Relaxed structures from a DFT study of interstitial C near the interface of SiO2 on 4H-SiC(11-20)

They can include metastable forms and reference structures, such as a clean host or a free molecule. Learned potentials proposed many of the starting structures, and made any amorphous part.

A periodic cell (C81H4O57Si106), relaxed in r2SCAN:
248
Lattice="10.6618 0 0 0 10.0772 0 0.455 0.5969 26.1351" pbc="T T T"
C 8.088 2.114 0.52
Si 2.798 0.155 0.617
C 2.816 2.079 0.57
C 6.403 9.522 0.627
Si 8.103 0.214 0.723
Si 1.006 2.627 0.746
Si 4.559 5.192 0.724
C 4.542 7.079 0.673
Si 6.33 7.625 0.665
Si 6.315 2.724 0.764
C 0.917 4.526 0.764
C 6.321 4.596 0.81
Si 9.907 5.351 0.778
C 10.045 7.22 0.753
C 1.082 9.512 0.759
Si 1.172 7.666 0.885
Si 9.006 2.725 2.128
Si 5.433 0.145 2.167
Si 0.114 0.166 2.221
C 0.105 2.049 2.242
Si 3.682 2.663 2.177
C 3.669 4.546 2.236
C 7.258 7.103 2.22
Si 9.034 7.766 2.236
C 3.661 9.612 2.196
C 9.002 9.652 2.229
C 5.446 2.032 2.25
C 9.011 4.614 2.258
Si 1.896 5.154 2.276
Si 7.234 5.218 2.301
Si 3.706 7.708 2.256
C 1.972 7.023 2.366
Si 2.784 0.157 3.746
C 2.776 2.049 3.73
C 8.116 2.078 3.709
C 6.34 9.606 3.725
Si 8.111 0.185 3.755
Si 0.995 2.669 3.778
Si 6.333 2.673 3.775
C 0.999 4.55 3.803
C 6.331 4.562 3.804
Si 4.56 5.189 3.779
Si 9.893 5.202 3.795
C 4.596 7.089 3.779
C 9.899 7.103 3.779
Si 1.019 7.708 3.814
Si 6.362 7.722 3.763
C 1.012 9.598 3.758
Si 0.114 0.153 5.299
Si 5.445 0.153 5.282
C 0.108 2.043 5.307
C 5.443 2.045 5.305
Si 3.665 2.668 5.285
Si 8.997 2.678 5.279
C 3.668 4.559 5.311
C 8.997 4.564 5.315
Si 1.894 5.187 5.323
Si 7.222 5.193 5.326
C 1.903 7.082 5.334
C 7.232 7.09 5.306
Si 3.679 7.709 5.312
Si 9.003 7.719 5.306
C 3.67 9.598 5.292
C 8.995 9.61 5.292
C 2.774 2.042 6.827
C 8.103 2.047 6.82
Si 0.996 2.666 6.844
Si 6.327 2.668 6.845
C 1 4.553 6.848
Si 9.887 5.189 6.843
C 9.89 7.086 6.836
Si 1.005 7.707 6.85
Si 6.333 7.709 6.839
C 1.001 9.595 6.838
C 6.329 9.598 6.827
Si 2.778 10.224 6.837
Si 8.106 10.231 6.829
C 6.33 4.557 6.854
Si 4.556 5.187 6.85
C 4.56 7.082 6.852
C 5.435 2.041 8.383
C 10.766 2.038 8.381
Si 3.659 2.662 8.371
Si 8.989 2.665 8.366
C 3.666 4.552 8.384
C 8.993 4.552 8.367
Si 1.891 5.18 8.378
Si 7.218 5.186 8.384
C 1.892 7.075 8.371
C 7.215 7.082 8.376
Si 3.664 7.7 8.392
Si 8.993 7.705 8.364
C 3.663 9.589 8.383
C 8.992 9.594 8.366
Si 5.437 10.225 8.374
Si 10.77 10.224 8.377
C 2.771 2.032 9.906
C 8.091 2.036 9.901
Si 0.992 2.655 9.923
Si 6.319 2.663 9.926
C 1.003 4.543 9.905
C 6.329 4.55 9.918
Si 4.556 5.181 9.926
Si 9.889 5.178 9.892
C 4.544 7.074 9.939
C 9.885 7.074 9.886
Si 1.003 7.697 9.891
Si 6.312 7.705 9.909
C 0.999 9.585 9.915
C 6.32 9.595 9.914
Si 2.777 10.211 9.932
Si 8.098 10.223 9.901
Si 3.652 2.652 11.445
Si 8.979 2.652 11.435
C 8.996 4.536 11.412
Si 1.901 5.171 11.437
Si 7.225 5.183 11.443
C 1.888 7.069 11.413
C 7.204 7.078 11.427
Si 8.962 7.702 11.395
C 8.987 9.588 11.43
C 5.43 2.046 11.48
C 10.743 2.016 11.463
C 3.679 4.548 11.47
Si 3.668 7.684 11.508
C 3.671 9.569 11.485
Si 5.437 10.227 11.465
Si 10.768 10.212 11.452
C 2.724 1.98 12.926
C 1.017 4.495 12.936
Si 9.909 5.174 12.913
C 9.826 7.055 12.886
Si 0.878 7.698 12.862
C 8.073 2.024 12.982
Si 0.986 2.647 12.993
Si 6.325 2.684 13.028
C 6.373 4.57 13.011
Si 4.587 5.161 13.024
Si 6.375 7.723 12.983
C 0.992 9.57 13.012
C 6.327 9.612 12.99
Si 2.784 10.168 13.039
Si 8.102 10.2 12.976
C 4.612 7.052 13.054
C 1.799 6.895 14.17
Si 3.573 2.559 14.44
Si 8.96 2.725 14.425
Si 1.993 5.113 14.412
C 10.691 2.047 14.522
C 9.032 4.597 14.454
Si 7.294 5.297 14.495
C 7.31 7.16 14.513
Si 9.063 7.666 14.472
C 9.037 9.52 14.452
Si 10.704 10.247 14.492
C 5.371 2.032 14.567
C 3.749 4.448 14.567
C 3.804 9.564 14.605
Si 5.54 10.237 14.592
Si 4.054 7.679 14.731
C 2.338 7.579 15.178
H 8.542 9.884 15.358
H 2.858 2.141 15.65
O 1.012 4.999 15.717
O 6.436 4.983 15.845
O 9.793 6.908 15.776
O 6.378 9.545 15.833
O 0.35 2.455 15.917
O 5.488 2.671 15.883
Si 10.077 5.291 15.853
O 8.468 2.331 15.961
Si 4.993 4.256 15.986
O 5.021 7.339 16.005
Si 6.541 7.912 16.048
O 0.629 9.843 15.953
O 3.275 9.889 15.96
Si 1.935 8.955 16.237
Si 9.724 2.798 16.912
O 9.666 4.423 17.178
O 4.359 4.614 17.411
O 7.254 7.62 17.472
O 1.66 8.145 17.591
O 9.753 2.058 18.322
Si 4.567 4.328 18.978
Si 7.347 8.222 18.985
O 8.77 9.006 19.078
Si 1.818 8.016 19.173
O 5.984 9.097 19.182
O 4.094 2.838 19.296
O 6.127 4.442 19.369
O 3.426 8.069 19.391
O 0.803 9.152 19.73
O 3.814 10.475 19.672
Si 9.358 2.211 19.884
O 3.715 5.351 19.856
O 1.42 6.614 19.89
Si 4.552 9.085 19.935
O 7.798 2.547 20.048
O 1.768 2.086 20.214
O 7.346 7.154 20.19
Si 9.924 9.367 20.177
Si 3.354 1.798 20.253
O 9.703 0.821 20.601
O 10.223 3.341 20.644
Si 6.901 3.753 20.615
Si 2.49 5.787 20.801
Si 1.022 3.067 21.268
O 7.793 4.884 21.323
O 1.769 4.49 21.42
O 9.72 8.491 21.496
O 4.76 8.725 21.496
Si 7.247 6.368 21.601
O 5.861 3.252 21.723
O 3.724 1.86 21.821
O 3.094 6.686 22.012
O 5.714 6.371 22.136
Si 4.495 7.406 22.401
Si 5.027 2.26 22.666
O 0.998 2.357 22.735
O 8.156 6.971 22.791
Si 8.972 8.355 22.9
O 5.893 0.956 23
O 7.935 9.544 23.202
Si 7.169 0.674 23.947
O 8.084 2.018 23.933
O 4.47 7.876 23.942
O 4.572 2.971 24.029
O 10.031 3.783 24.048
O 10.131 8.263 24.021
Si 0.852 3.146 24.139
O 2.224 4.024 24.327
O 7.579 4.554 24.435
Si 8.639 3.302 24.747
Si 3.636 3.683 25.117
Si 3.967 8.344 25.391
Si 10.297 8.983 25.441
O 6.455 10.501 25.406
O 4.295 5.115 25.538
Si 7.752 5.793 25.5
O 7.431 7.418 25.467
O 0.965 9.952 25.535
O 3.867 9.984 25.48
O 9.143 10.116 25.542
O 0.759 2.445 25.604
H 6 2.887 25.736
O 9.362 5.658 25.676
O 2.473 7.74 25.699
H 1.897 5.525 26.03

A periodic cell (C81H4O57Si106), relaxed in r2SCAN:
248
Lattice="10.6618 0 0 0 10.0772 0 0.455 0.5969 26.1351" pbc="T T T"
C 8.108 2.123 0.519
Si 2.81 0.166 0.604
C 2.834 2.088 0.572
C 6.424 9.531 0.628
Si 8.125 0.224 0.711
Si 4.578 5.199 0.704
C 4.558 7.089 0.658
C 10.053 7.234 0.737
Si 6.349 7.636 0.66
C 1.087 9.526 0.744
Si 1.029 2.648 0.754
Si 6.337 2.739 0.758
C 0.942 4.546 0.772
C 6.345 4.61 0.806
Si 9.928 5.366 0.771
Si 1.177 7.684 0.88
Si 9.03 2.747 2.126
Si 0.134 0.192 2.213
Si 5.456 0.168 2.16
Si 3.705 2.686 2.171
C 3.693 4.57 2.232
C 7.278 7.126 2.221
Si 3.726 7.731 2.24
Si 9.054 7.79 2.225
C 3.681 9.635 2.187
C 9.023 9.677 2.229
C 0.131 2.076 2.257
C 5.47 2.057 2.255
C 9.036 4.639 2.262
Si 1.92 5.182 2.278
Si 7.257 5.242 2.296
C 1.989 7.053 2.368
Si 2.81 0.191 3.736
C 2.805 2.084 3.735
C 8.145 2.113 3.721
C 6.367 9.64 3.725
Si 8.138 0.22 3.753
Si 1.023 2.704 3.786
Si 6.362 2.707 3.774
C 1.027 4.586 3.816
C 6.359 4.596 3.808
Si 4.587 5.223 3.77
Si 9.92 5.237 3.797
C 4.62 7.123 3.77
C 9.925 7.139 3.78
Si 1.045 7.744 3.816
Si 6.388 7.756 3.757
C 1.037 9.634 3.76
Si 0.146 0.198 5.302
Si 5.477 0.197 5.278
C 0.142 2.089 5.327
C 5.477 2.09 5.315
Si 3.697 2.712 5.284
Si 9.03 2.723 5.289
C 3.699 4.603 5.314
C 9.031 4.61 5.332
Si 1.925 5.233 5.334
Si 7.254 5.238 5.326
C 1.933 7.129 5.346
C 7.265 7.134 5.306
Si 3.711 7.754 5.298
Si 9.036 7.764 5.307
C 3.701 9.643 5.285
C 9.026 9.655 5.3
Si 2.814 0.202 6.825
Si 8.143 0.209 6.837
C 2.811 2.097 6.833
C 8.143 2.103 6.846
Si 4.592 5.24 6.846
C 4.598 7.135 6.837
C 9.928 7.142 6.848
Si 6.373 7.763 6.833
C 1.035 9.651 6.85
C 6.367 9.651 6.829
Si 1.033 2.721 6.862
Si 6.364 2.722 6.85
C 1.037 4.61 6.879
C 6.368 4.611 6.864
Si 9.924 5.245 6.859
Si 1.043 7.762 6.864
Si 0.147 0.212 8.39
Si 5.479 0.209 8.368
C 0.146 2.107 8.415
C 5.479 2.105 8.397
Si 3.699 2.725 8.371
Si 9.032 2.729 8.394
C 3.705 4.613 8.391
C 9.037 4.618 8.402
Si 1.931 5.247 8.41
Si 7.26 5.25 8.389
C 1.935 7.143 8.402
C 7.266 7.144 8.373
Si 3.711 7.765 8.366
Si 9.04 7.772 8.374
C 3.703 9.653 8.366
C 9.032 9.662 8.385
C 2.81 2.103 9.908
Si 6.365 2.734 9.939
C 6.376 4.623 9.934
Si 4.597 5.25 9.922
Si 9.936 5.256 9.925
C 4.608 7.142 9.893
C 9.937 7.152 9.909
Si 1.05 7.774 9.932
Si 6.382 7.775 9.9
C 1.034 9.666 9.937
C 6.369 9.664 9.912
Si 2.814 10.287 9.901
Si 8.144 10.298 9.922
C 8.143 2.115 9.95
Si 1.035 2.733 9.96
C 1.046 4.623 9.968
Si 3.693 2.728 11.438
C 7.298 7.159 11.433
Si 3.72 7.763 11.416
Si 9.066 7.803 11.431
C 3.705 9.654 11.43
Si 5.47 10.307 11.443
C 5.476 2.119 11.489
C 10.801 2.13 11.533
Si 9.032 2.733 11.498
C 3.709 4.609 11.467
C 9.052 4.622 11.479
Si 1.945 5.258 11.511
Si 7.273 5.263 11.455
C 1.947 7.151 11.469
C 9.031 9.687 11.466
Si 10.812 10.306 11.485
C 2.763 2.089 12.92
Si 9.992 5.327 12.934
C 4.659 7.09 12.888
C 9.989 7.177 12.943
Si 6.382 7.816 12.924
C 6.392 4.616 12.998
Si 4.611 5.212 13.001
Si 1.112 7.8 13.027
C 1.032 9.668 13.021
C 6.343 9.699 12.974
Si 2.8 10.287 12.956
Si 8.126 10.274 13.024
C 8.141 2.132 13.084
Si 6.362 2.732 13.054
Si 1.045 2.764 13.091
C 1.088 4.673 13.133
Si 3.598 2.652 14.444
Si 3.872 7.738 14.391
C 3.763 9.587 14.413
Si 7.197 5.413 14.456
C 7.219 7.236 14.47
Si 9.013 7.635 14.466
C 9.023 9.53 14.5
Si 10.725 10.222 14.539
C 5.382 2.088 14.569
C 10.762 2.06 14.623
Si 9.046 2.837 14.559
C 3.781 4.553 14.587
C 9.04 4.837 14.565
C 2.083 7.268 14.575
Si 5.48 10.276 14.562
Si 2.067 5.38 14.701
C 9.532 5.87 15.418
H 8.534 9.891 15.413
H 2.903 2.178 15.65
O 4.765 7.339 15.733
O 3.068 9.688 15.691
O 6.455 5.047 15.849
O 6.216 9.534 15.833
O 5.526 2.728 15.879
O 0.567 9.466 15.9
O 0.464 2.369 16.022
Si 5.012 4.308 16.017
Si 6.3 7.89 15.984
Si 1.902 8.548 16.015
O 8.563 2.469 16.082
O 1.313 5.025 16.1
Si 10.632 5.517 16.909
Si 9.87 2.677 17.068
O 4.367 4.612 17.441
O 7.021 7.484 17.375
O 2.14 7.902 17.421
O 9.995 4.198 17.597
O 10.751 6.759 17.851
O 9.754 1.777 18.369
Si 1.345 7.556 18.867
Si 6.999 8.031 18.943
Si 4.516 4.256 19.017
O 5.501 8.626 19.017
O 8.303 8.987 19.101
O 3.944 2.785 19.276
O 0.359 8.812 19.287
O 6.09 4.286 19.364
O 2.839 7.964 19.647
O 3.763 10.361 19.571
Si 9.343 2.013 19.932
O 3.718 5.327 19.888
O 1.231 6.259 19.929
Si 4.137 8.835 19.89
Si 9.65 9.156 20.032
O 7.802 2.453 20.051
Si 3.303 1.651 20.214
O 7.167 6.983 20.157
O 1.704 1.859 20.255
O 9.608 0.591 20.604
Si 6.89 3.646 20.62
O 10.21 3.13 20.71
Si 2.426 5.661 20.824
Si 1.028 2.888 21.307
O 1.85 4.263 21.426
O 7.736 4.802 21.352
O 9.59 8.298 21.394
O 4.569 8.575 21.441
Si 7.142 6.277 21.616
O 5.836 3.144 21.713
O 3.721 1.713 21.776
O 2.994 6.504 22.103
O 5.622 6.269 22.182
Si 4.378 7.292 22.404
Si 4.989 2.16 22.645
O 1.008 2.231 22.807
O 8.039 6.934 22.802
Si 8.924 8.288 22.848
O 5.871 0.878 23.018
O 7.951 9.527 23.182
Si 7.172 0.641 23.936
O 8.062 2.006 23.93
O 4.427 7.843 23.928
O 4.531 2.905 23.999
O 10.04 3.75 24.038
O 10.103 8.251 23.973
Si 0.858 3.104 24.154
O 2.215 4.007 24.343
O 7.594 4.551 24.438
Si 8.641 3.288 24.73
Si 3.645 3.667 25.095
Si 3.969 8.345 25.372
Si 10.301 8.978 25.393
O 6.467 10.486 25.408
O 4.324 5.093 25.524
Si 7.778 5.8 25.488
O 7.463 7.427 25.475
O 0.973 9.951 25.516
O 3.873 9.986 25.472
O 9.156 10.12 25.532
O 0.756 2.45 25.643
H 6.013 2.894 25.736
O 9.388 5.656 25.67
O 2.479 7.742 25.709
H 1.923 5.538 26.035

A periodic cell (C81H4O57Si106, charge +2), relaxed in r2SCAN:
248
Lattice="10.6618 0 0 0 10.0772 0 0.455 0.5969 26.1351" pbc="T T T"
C 8.106 2.122 0.514
Si 2.807 0.166 0.61
C 2.827 2.087 0.581
Si 6.346 7.633 0.65
C 6.421 9.527 0.605
Si 8.121 0.221 0.7
Si 4.575 5.198 0.707
C 4.556 7.086 0.659
C 10.054 7.23 0.736
C 1.09 9.523 0.75
Si 1.023 2.643 0.759
Si 6.333 2.733 0.754
C 0.936 4.539 0.771
C 6.339 4.604 0.804
Si 9.924 5.362 0.769
Si 1.178 7.678 0.877
Si 5.45 0.159 2.146
Si 9.023 2.738 2.119
Si 0.127 0.181 2.21
C 5.464 2.047 2.25
Si 3.7 2.677 2.171
C 3.686 4.56 2.233
C 7.272 7.116 2.215
Si 3.721 7.722 2.24
Si 9.048 7.78 2.219
C 3.677 9.625 2.19
C 9.016 9.667 2.221
C 0.121 2.065 2.256
C 9.029 4.628 2.258
Si 1.914 5.172 2.273
Si 7.251 5.232 2.29
C 1.985 7.041 2.367
Si 2.802 0.176 3.733
Si 8.127 0.204 3.741
C 2.795 2.067 3.736
C 8.135 2.096 3.713
Si 6.38 7.741 3.748
C 6.358 9.624 3.718
Si 1.014 2.688 3.779
Si 6.353 2.69 3.766
C 1.017 4.569 3.812
C 6.35 4.58 3.804
Si 4.58 5.208 3.765
Si 9.911 5.221 3.788
C 4.613 7.107 3.773
C 9.916 7.123 3.778
Si 1.036 7.728 3.808
C 1.029 9.617 3.758
Si 0.132 0.175 5.289
Si 5.465 0.175 5.267
C 0.128 2.066 5.321
C 5.464 2.067 5.31
Si 3.686 2.69 5.276
Si 9.016 2.7 5.273
C 3.688 4.58 5.313
C 9.018 4.587 5.324
Si 1.916 5.212 5.32
Si 7.243 5.216 5.316
C 1.923 7.106 5.344
C 7.253 7.112 5.306
Si 3.7 7.732 5.293
Si 9.023 7.742 5.298
C 3.689 9.62 5.289
C 9.014 9.632 5.294
Si 2.798 0.174 6.819
Si 8.126 0.18 6.822
C 2.793 2.069 6.832
C 8.125 2.073 6.834
Si 1.017 2.69 6.843
Si 6.348 2.693 6.837
Si 4.581 5.214 6.833
Si 9.908 5.217 6.84
C 4.585 7.108 6.842
C 9.914 7.112 6.85
Si 1.026 7.736 6.849
Si 6.359 7.736 6.826
C 1.02 9.623 6.846
C 6.351 9.623 6.828
C 1.019 4.578 6.868
C 6.354 4.582 6.861
C 5.453 2.068 8.39
C 10.787 2.075 8.404
Si 3.679 2.688 8.36
Si 9.008 2.693 8.368
C 3.685 4.58 8.39
C 9.025 4.582 8.389
Si 1.916 5.214 8.371
Si 7.249 5.217 8.373
C 1.919 7.105 8.399
C 7.25 7.111 8.379
Si 3.697 7.735 8.361
Si 9.022 7.737 8.366
C 3.682 9.62 8.377
C 9.014 9.624 8.377
Si 5.459 10.251 8.36
Si 10.787 10.256 8.368
C 2.785 2.065 9.913
C 8.105 2.061 9.918
Si 1.014 2.676 9.936
Si 6.332 2.686 9.921
C 6.353 4.576 9.919
Si 4.607 5.217 9.889
Si 9.902 5.223 9.905
C 4.593 7.108 9.905
C 9.921 7.11 9.921
Si 1.021 7.75 9.899
Si 6.369 7.739 9.901
C 1.015 9.622 9.922
C 6.341 9.625 9.919
Si 2.794 10.248 9.905
Si 8.116 10.244 9.9
C 1.027 4.58 9.972
Si 2.08 5.329 11.3
Si 3.666 2.68 11.434
Si 8.965 2.665 11.449
C 8.968 4.563 11.413
Si 7.206 5.217 11.444
C 7.271 7.107 11.448
Si 9.04 7.735 11.443
Si 3.737 7.751 11.43
Si 10.765 10.203 11.446
C 10.733 2.013 11.471
C 5.438 2.08 11.492
C 3.745 4.569 11.471
C 1.943 7.161 11.459
C 3.683 9.627 11.464
C 8.993 9.609 11.457
Si 5.454 10.265 11.454
C 2.728 2.058 12.948
Si 9.689 5.253 12.94
C 4.646 7.069 12.925
C 8.072 2.046 13.008
Si 0.941 2.422 13.044
Si 6.319 2.701 13.043
C 0.659 4.283 12.993
C 6.383 4.588 13.042
Si 4.622 5.195 13.041
C 9.956 7.091 13.007
Si 1.085 7.746 13.05
Si 6.394 7.754 12.966
C 0.997 9.624 13.028
C 6.309 9.64 12.996
Si 2.787 10.235 13.002
Si 8.083 10.221 12.991
C 1.664 5.027 13.189
Si 3.904 7.762 14.43
Si 3.56 2.626 14.495
Si 8.933 2.715 14.475
C 9.016 4.603 14.511
Si 7.267 5.319 14.541
C 7.26 7.17 14.524
Si 9.019 7.693 14.549
C 8.981 9.541 14.479
C 3.74 9.59 14.509
C 10.668 2 14.634
C 5.354 2.067 14.583
C 2.119 7.328 14.628
Si 10.68 10.18 14.551
Si 5.475 10.254 14.592
C 3.816 4.535 14.683
Si 2.251 5.53 14.92
H 8.486 9.908 15.387
H 2.855 2.139 15.692
O 1.001 5.054 15.814
O 4.777 7.318 15.766
O 6.23 9.505 15.842
O 3.088 9.609 15.835
O 5.536 2.676 15.903
O 6.489 5.013 15.934
Si 10.043 5.318 15.931
O 9.737 6.922 15.851
O 0.566 9.513 15.923
O 8.439 2.345 16.001
O 0.331 2.414 15.993
Si 6.322 7.861 16.019
Si 5.071 4.254 16.09
Si 1.839 8.524 16.056
Si 9.682 2.792 16.984
O 9.642 4.42 17.217
O 6.983 7.512 17.446
O 1.718 7.65 17.385
O 4.37 4.608 17.473
O 9.69 2.054 18.37
Si 4.571 4.261 19.05
Si 1.773 7.8 19.01
Si 7.199 8.134 18.96
O 8.647 8.875 18.987
O 3.357 8.015 19.249
O 5.887 9.066 19.157
O 4.015 2.789 19.293
O 6.146 4.301 19.364
O 0.668 8.925 19.379
O 3.714 10.415 19.626
O 1.425 6.46 19.848
O 3.766 5.307 19.939
Si 4.442 9.025 19.888
Si 9.329 2.102 19.957
Si 9.866 9.202 20.034
O 1.718 1.996 20.247
O 7.775 2.43 20.173
O 7.222 7.073 20.163
Si 3.305 1.728 20.261
O 9.719 0.654 20.498
O 10.182 3.213 20.744
Si 6.892 3.68 20.671
Si 2.48 5.698 20.835
Si 1.005 2.973 21.325
O 7.76 4.85 21.342
O 1.76 4.395 21.43
O 9.745 8.372 21.399
O 4.64 8.65 21.439
Si 7.194 6.333 21.61
O 5.798 3.241 21.749
O 3.72 1.769 21.814
O 3.032 6.628 22.041
O 5.67 6.339 22.167
Si 4.437 7.363 22.403
Si 5.006 2.198 22.676
O 1.02 2.281 22.795
O 8.124 6.986 22.756
Si 9.002 8.339 22.83
O 5.915 0.916 22.975
O 8.008 9.571 23.124
Si 7.206 0.656 23.913
O 8.087 2.024 23.918
O 4.444 7.887 23.924
O 4.545 2.895 24.044
O 10.049 3.775 24.041
O 10.15 8.27 23.971
Si 0.862 3.126 24.165
O 2.228 4.016 24.34
O 7.593 4.561 24.426
Si 8.649 3.305 24.731
Si 3.644 3.67 25.117
Si 3.972 8.357 25.38
Si 10.312 8.984 25.401
O 6.483 10.472 25.372
O 4.319 5.1 25.526
Si 7.771 5.799 25.489
O 7.452 7.424 25.459
O 0.978 9.958 25.524
O 3.881 9.996 25.478
O 9.157 10.118 25.52
O 0.758 2.451 25.639
H 6.015 2.88 25.733
O 9.38 5.656 25.671
O 2.483 7.747 25.702
H 1.919 5.532 26.035

A periodic cell (C81H4O57Si106, charge -2), relaxed in r2SCAN:
248
Lattice="10.6618 0 0 0 10.0772 0 0.455 0.5969 26.1351" pbc="T T T"
C 8.11 2.116 0.511
Si 2.812 0.155 0.614
C 2.83 2.078 0.575
C 6.425 9.522 0.607
Si 8.126 0.214 0.706
Si 4.577 5.19 0.715
C 4.559 7.079 0.663
C 10.055 7.225 0.732
Si 6.349 7.627 0.66
C 1.091 9.517 0.746
Si 1.025 2.634 0.754
Si 6.337 2.728 0.76
C 0.939 4.532 0.763
C 6.344 4.6 0.803
Si 9.926 5.356 0.775
Si 1.179 7.673 0.886
Si 9.027 2.733 2.129
Si 0.132 0.176 2.216
Si 5.455 0.154 2.156
C 5.468 2.043 2.245
C 0.126 2.06 2.247
Si 3.702 2.671 2.179
C 3.691 4.555 2.23
C 7.277 7.112 2.212
Si 9.053 7.775 2.228
C 3.681 9.62 2.184
C 9.021 9.663 2.216
C 9.034 4.625 2.255
Si 1.917 5.165 2.28
Si 7.255 5.228 2.3
Si 3.726 7.716 2.252
C 1.989 7.036 2.363
Si 2.808 0.172 3.743
C 2.8 2.064 3.727
C 8.14 2.094 3.705
C 1.034 9.614 3.749
C 6.364 9.621 3.711
Si 8.135 0.2 3.751
Si 1.018 2.685 3.787
Si 6.357 2.688 3.777
C 1.023 4.567 3.804
C 6.356 4.578 3.8
Si 4.584 5.204 3.78
Si 9.916 5.218 3.8
C 4.619 7.104 3.769
C 9.922 7.12 3.77
Si 1.043 7.724 3.82
Si 6.386 7.737 3.763
Si 0.141 0.174 5.302
Si 5.472 0.173 5.281
C 0.135 2.065 5.309
C 5.47 2.067 5.301
Si 3.691 2.69 5.289
Si 9.023 2.7 5.287
C 3.695 4.58 5.307
C 9.026 4.587 5.317
Si 1.92 5.209 5.335
Si 7.249 5.215 5.334
C 1.929 7.105 5.336
C 7.26 7.111 5.299
Si 3.707 7.73 5.313
Si 9.031 7.74 5.312
C 3.696 9.619 5.277
C 9.021 9.632 5.281
Si 2.807 0.175 6.834
Si 8.136 0.181 6.832
C 2.803 2.07 6.818
C 8.133 2.075 6.819
C 4.592 7.109 6.838
C 9.921 7.114 6.835
Si 6.366 7.736 6.847
C 1.029 9.623 6.83
C 6.36 9.624 6.814
Si 1.025 2.694 6.859
Si 6.356 2.695 6.853
C 1.03 4.582 6.857
C 6.361 4.585 6.855
Si 4.586 5.215 6.858
Si 9.917 5.219 6.861
Si 1.037 7.734 6.868
C 5.467 2.073 8.379
C 10.796 2.074 8.387
Si 3.69 2.697 8.375
Si 9.021 2.701 8.381
C 3.698 4.586 8.382
C 9.028 4.588 8.381
Si 1.922 5.216 8.405
Si 7.252 5.22 8.402
C 1.925 7.111 8.386
C 7.254 7.114 8.372
Si 3.702 7.734 8.394
Si 9.031 7.738 8.385
C 3.694 9.622 8.357
C 9.023 9.628 8.353
Si 5.469 10.254 8.375
Si 10.8 10.256 8.384
C 2.799 2.071 9.887
C 8.128 2.078 9.903
Si 1.023 2.698 9.949
Si 6.353 2.7 9.94
C 1.035 4.585 9.926
C 6.367 4.588 9.927
Si 4.592 5.223 9.94
Si 9.922 5.226 9.931
C 4.592 7.113 9.912
C 9.922 7.117 9.898
Si 1.036 7.737 9.937
Si 6.366 7.739 9.929
C 1.028 9.629 9.905
C 6.356 9.63 9.897
Si 2.807 10.251 9.915
Si 8.133 10.257 9.904
Si 3.681 2.703 11.433
C 1.934 7.11 11.447
C 7.263 7.118 11.445
C 3.694 9.619 11.43
C 9.022 9.631 11.407
C 5.458 2.081 11.47
C 10.78 2.082 11.49
Si 9.015 2.712 11.454
C 3.71 4.583 11.461
C 9.039 4.596 11.453
Si 1.937 5.222 11.475
Si 7.262 5.228 11.476
Si 3.713 7.723 11.495
Si 9.044 7.74 11.472
Si 5.457 10.26 11.457
Si 10.792 10.256 11.461
C 2.741 2.052 12.88
Si 8.116 10.251 12.942
C 8.101 2.072 12.963
Si 1.032 2.731 13.048
Si 6.352 2.716 13.036
C 1.074 4.609 13.013
C 6.392 4.593 13.022
Si 4.607 5.215 13.034
Si 9.947 5.272 12.995
C 4.596 7.08 13.002
C 9.923 7.139 12.978
Si 1.041 7.725 13.004
Si 6.352 7.737 12.996
C 1.016 9.611 12.967
C 6.354 9.641 12.956
Si 2.771 10.242 12.97
Si 3.595 2.558 14.418
Si 9 2.724 14.429
C 3.768 9.628 14.382
C 9.02 9.641 14.397
C 9.062 4.596 14.514
Si 7.32 5.311 14.515
C 1.991 7.128 14.524
C 7.266 7.154 14.521
Si 5.488 10.218 14.541
Si 10.752 10.2 14.491
C 5.397 2.043 14.557
C 10.75 2.015 14.568
C 3.741 4.466 14.574
Si 2.008 5.266 14.553
Si 3.713 7.83 14.654
Si 9.001 7.807 14.698
H 8.532 10.049 15.288
H 2.892 2.026 15.601
O 3.263 9.201 15.698
O 1.031 4.866 15.792
O 4.779 7.171 15.763
O 6.199 9.437 15.812
O 0.711 9.478 15.814
O 8.463 2.287 15.941
O 5.473 2.686 15.882
O 6.459 4.972 15.87
O 0.361 2.322 16.003
Si 4.994 4.283 15.972
Si 10.094 5.237 15.993
C 10.07 7.05 16.016
Si 6.282 7.786 15.998
Si 1.053 7.87 15.979
O 8.977 7.92 16.464
Si 9.704 2.687 16.931
O 9.668 4.282 17.27
O 4.361 4.577 17.432
O 1.787 7.543 17.397
O 6.694 7.463 17.555
O 9.661 1.92 18.332
Si 4.56 4.22 18.974
Si 1.745 7.757 18.965
Si 7.096 8.15 18.951
O 8.537 8.902 19.052
O 4.145 2.693 19.259
O 3.321 7.948 19.345
O 0.61 8.874 19.344
O 5.84 9.148 19.266
O 6.114 4.354 19.391
O 3.565 10.356 19.727
Si 9.311 2.057 19.892
O 3.663 5.149 19.93
O 1.376 6.46 19.89
Si 4.38 9.004 19.927
Si 9.823 9.184 20.001
O 7.764 2.436 20.138
Si 3.317 1.746 20.24
O 1.751 2.114 20.212
O 7.145 7.11 20.2
O 9.712 0.635 20.517
Si 6.9 3.696 20.639
O 10.148 3.179 20.704
Si 2.434 5.674 20.827
Si 0.964 3 21.304
O 7.773 4.863 21.325
O 9.736 8.365 21.395
O 1.646 4.443 21.509
O 4.61 8.631 21.491
Si 7.178 6.335 21.603
O 3.726 1.83 21.805
O 5.86 3.245 21.776
O 3.044 6.563 22.047
O 5.669 6.304 22.211
Si 4.426 7.324 22.413
Si 5.022 2.218 22.663
O 0.995 2.273 22.772
O 8.111 6.981 22.765
Si 8.993 8.332 22.814
O 5.903 0.916 22.982
O 8 9.565 23.131
Si 7.198 0.653 23.91
O 8.086 2.018 23.922
O 4.431 7.842 23.943
O 4.563 2.901 24.044
O 10.051 3.768 24.046
O 10.138 8.269 23.968
Si 0.866 3.115 24.145
O 2.237 3.997 24.328
O 7.601 4.556 24.429
Si 8.652 3.297 24.738
Si 3.65 3.66 25.117
Si 3.972 8.34 25.389
Si 10.31 8.977 25.401
O 6.483 10.468 25.372
O 4.319 5.094 25.529
Si 7.774 5.795 25.493
O 7.452 7.42 25.462
O 0.979 9.95 25.516
O 3.878 9.981 25.475
O 9.16 10.115 25.52
O 0.768 2.443 25.623
H 6.026 2.884 25.731
O 9.384 5.657 25.668
O 2.478 7.74 25.705
H 1.919 5.527 26.028
